Relaxed crystal structures

Mg3WN4 (Pmn21), relaxed in r2SCANh:
{"group": "Pmn2_1", "cell": {"a": 6.721, "b": 5.81, "c": 5.233}, "sites": [["Mg", "2a", 0, 0.1622, 0], ["Mg", "4b", 0.2477, 0.3312, 0.4994], ["W", "2a", 0, 0.8295, 0.491], ["N", "2a", 0, 0.1358, 0.5976], ["N", "2a", 0, 0.827, 0.1381], ["N", "4b", 0.2305, 0.6774, 0.5984]]}

Sr2W2N5 (C2/m), relaxed in r2SCAN:
{"group": "C2/m", "cell": {"a": 11.809, "b": 3.878, "c": 6.217, "beta": 100.41}, "sites": [["Sr", "4i", 0.4128, 0, 0.6823], ["W", "4i", 0.1477, 0, 0.8929], ["N", "2a", 0, 0, 0], ["N", "4i", 0.1223, 0, 0.6019], ["N", "4i", 0.3228, 0, 0.0176]]}

SrWN3 (C2/m), relaxed in r2SCAN:
{"group": "C2/m", "cell": {"a": 12.265, "b": 3.814, "c": 6.681, "beta": 103.6}, "sites": [["Sr", "4i", 0.3828, 0, 0.6644], ["W", "4i", 0.1521, 0, 0.8699], ["N", "4i", -0.0023, 0, 0.8932], ["N", "4i", 0.1543, 0, 0.6051], ["N", "4i", 0.3204, 0, 0.0244]]}

Sr3WN4 (Pmn21), relaxed in r2SCAN:
{"group": "Pmn2_1", "cell": {"a": 7.915, "b": 6.885, "c": 5.698}, "sites": [["Sr", "2a", 0, 0.1432, 0], ["Sr", "4b", 0.2433, 0.3256, 0.4988], ["W", "2a", 0, 0.8209, 0.4671], ["N", "2a", 0, 0.0878, 0.5468], ["N", "2a", 0, 0.8157, 0.143], ["N", "4b", 0.2024, 0.692, 0.5539]]}
